Relaxed point defects in ScZr3N4 (Pm-3m)

Each is one defect in a periodic cell, named by the atoms that it adds and removes. Nearby atoms may have rearranged, and its site needn't be the most stable one. Unless it was free, the lattice is the bulk crystal's, which may come from another functional.

One interstitial Co atom (CoN32Sc8Zr24), relaxed in r2SCAN with the lattice free:
65
Lattice="9.1238 0 0 0.0001 9.2194 0.0529 0.0001 0.0529 9.2194" pbc="T T T"
N 2.321 4.603 0.031
Sc 4.582 4.605 0.038
N 6.842 4.604 0.031
Zr 2.315 6.903 0.044
Zr 6.849 6.904 0.045
N 0.02 6.903 0.068
N 4.582 6.903 0.05
Zr 0.021 2.05 2.047
N 0.02 4.689 2.107
N 2.341 2.241 2.238
N 6.823 2.241 2.238
Zr 4.582 2.318 2.315
N 4.582 4.604 2.324
Zr 0.019 6.94 2.325
Zr 4.583 6.898 2.34
N 0.02 9.145 2.318
Zr 2.327 9.211 2.343
N 4.582 9.221 2.34
Zr 6.837 9.21 2.342
Zr 2.245 4.578 2.368
Zr 6.919 4.579 2.369
N 2.302 6.898 2.355
N 6.862 6.897 2.355
Co 0.02 3.61 3.608
N 2.321 0.034 4.6
Sc 4.582 0.041 4.602
N 6.842 0.034 4.601
N 4.582 2.327 4.601
Zr 2.245 2.371 4.575
Zr 6.919 2.372 4.576
Sc 4.582 4.643 4.64
N 0.02 7.061 4.641
N 0.02 2.11 4.686
N 2.364 4.717 4.714
N 6.799 4.717 4.714
Zr 2.329 6.949 4.663
Zr 6.834 6.949 4.661
N 4.582 6.962 4.656
Sc 0.02 9.212 4.677
Sc 0.02 4.997 4.995
Zr 2.315 0.046 6.9
Zr 6.849 0.048 6.901
N 0.02 0.071 6.901
N 4.582 0.053 6.9
Zr 0.019 2.327 6.937
Zr 4.583 2.343 6.895
N 2.302 2.358 6.895
N 6.862 2.358 6.895
Zr 2.329 4.666 6.946
Zr 6.834 4.664 6.946
N 4.582 4.659 6.959
Zr 0.022 7.031 7.028
N 2.321 6.978 6.975
Zr 4.581 6.98 6.977
N 6.844 6.978 6.975
N 0.02 4.644 7.058
N 0.02 2.321 9.142
Zr 2.327 2.346 9.208
N 4.582 2.342 9.219
Zr 6.837 2.345 9.207
Sc 0.02 4.68 9.209
Sc 0.02 9.211 9.208
N 2.321 9.249 9.246
N 6.843 9.249 9.246
Sc 4.582 9.258 9.255
